Relaxed structures: InAs0.9375Sb0.0625/In0.1875Al0.8125As0.6875Sb0.3125 on InAs(001)

Each layer is strained to the substrate's lattice, and an alloy is one quasirandom cell.

Bulk In0.1875Al0.8125As0.6875Sb0.3125, strained in its (001) plane (13 Al, 11 As, 3 In and 5 Sb atoms), relaxed in r2SCAN+rVV10:
32
Lattice="8.6069 0 0 0 8.6069 0 0 0 11.3732" pbc="T T T"
Al 0.001 4.415 0.808
In 0.103 8.496 0.765
Al 4.308 4.331 0.906
Al 4.184 8.583 0.872
As 2.148 4.327 2.203
As 6.464 4.338 2.212
As 2.215 8.598 2.338
Sb 6.394 8.597 2.324
Al 2.166 2.184 3.575
Al 2.183 6.435 3.589
Al 6.448 2.295 3.664
Al 6.437 6.331 3.678
As 0.035 2.256 4.89
As 0.025 6.357 4.862
As 4.274 2.17 4.996
As 4.289 6.437 4.966
Al 0.1 4.322 6.258
Al 4.2 4.335 6.29
Al 4.305 8.568 6.34
In 8.595 8.594 6.306
As 2.142 4.42 7.638
Sb 6.458 4.313 7.716
As 2.231 8.491 7.725
As 6.37 8.572 7.794
Al 6.421 2.054 9.143
In 2.182 2.185 9.052
Al 2.084 6.418 9.124
Al 6.527 6.521 9.236
As 0.035 6.359 10.58
Sb 8.552 2.233 10.667
Sb 4.268 6.447 10.682
Sb 4.352 2.156 10.774

A superlattice of the two layers (20 Al, 41 As, 28 In and 7 Sb atoms), relaxed in r2SCAN:
96
Lattice="8.6069 0 0 0 8.6069 0 0 0 35.5036" pbc="T T T"
In 0.005 0.01 0.706
In 4.307 0.019 0.681
In 0.033 4.306 0.766
In 4.28 4.295 0.778
As 2.164 0.007 2.242
As 6.451 0.005 2.237
As 2.155 4.304 2.323
As 6.46 4.306 2.27
In 2.166 2.135 3.812
In 6.447 2.149 3.791
In 2.158 6.479 3.816
In 6.455 6.466 3.798
As 8.604 2.146 5.308
As 8.605 6.464 5.344
As 4.311 2.148 5.356
As 4.311 6.463 5.355
In 4.307 0.002 6.902
In 8.606 0.024 6.861
In 0.001 4.282 6.854
In 4.305 4.305 6.895
As 2.132 0.022 8.415
As 6.477 0.023 8.414
As 2.133 4.281 8.417
As 6.476 4.281 8.417
In 2.06 6.458 9.914
In 6.546 6.46 9.908
In 2.144 2.148 10.001
In 6.462 2.146 9.997
As 4.306 2.131 11.539
Sb 4.307 6.472 11.541
As 8.602 2.144 11.553
As 8.602 6.463 11.551
In 8.604 0.002 13.117
In 4.315 4.211 13.138
In 8.589 4.301 13.086
In 4.302 0.087 13.208
As 2.144 4.285 14.611
As 2.124 0.018 14.709
As 6.477 0.018 14.716
As 6.455 4.282 14.667
In 2.139 2.2 16.209
In 2.169 6.408 16.173
In 6.428 6.434 16.214
In 6.458 2.171 16.254
As 0.014 6.323 17.713
As 4.276 2.168 17.785
As 0.016 2.273 17.759
As 4.278 6.44 17.789
Al 4.202 0.006 19.07
Al 4.287 4.299 19.13
In 0.085 8.591 19.092
Al 0.012 4.306 19.17
As 2.177 4.3 20.508
As 6.427 4.293 20.49
As 2.256 0.002 20.591
Sb 6.358 0.011 20.603
Al 2.196 2.169 21.885
Al 6.423 6.321 21.934
Al 2.195 6.437 21.862
Al 6.418 2.288 21.984
As 0.02 6.356 23.137
As 0.035 2.25 23.183
As 4.271 2.161 23.343
As 4.292 6.439 23.267
Al 0.097 4.323 24.557
Al 4.202 4.34 24.611
In 8.594 8.588 24.615
Al 4.305 8.557 24.674
Sb 6.462 4.315 26.044
As 2.135 4.423 25.955
As 2.227 8.489 26.055
As 6.373 8.569 26.13
In 2.184 2.191 27.391
Al 6.419 2.056 27.486
Al 2.084 6.415 27.459
Al 6.529 6.52 27.579
As 0.039 6.364 28.921
Sb 8.551 2.233 29.016
Sb 4.265 6.444 29.035
Sb 4.352 2.164 29.135
Al 0.002 4.425 30.528
In 0.11 8.493 30.499
Al 4.175 8.58 30.608
Al 4.312 4.339 30.663
As 2.128 4.336 31.948
As 6.49 4.356 31.965
As 2.215 8.593 32.096
Sb 6.395 8.584 32.052
Al 2.144 2.198 33.328
Al 6.479 2.287 33.385
Al 2.168 6.426 33.372
Al 6.454 6.345 33.46
As 0.023 2.189 34.675
As 4.297 2.209 34.65
As 0.028 6.433 34.697
As 4.288 6.412 34.711
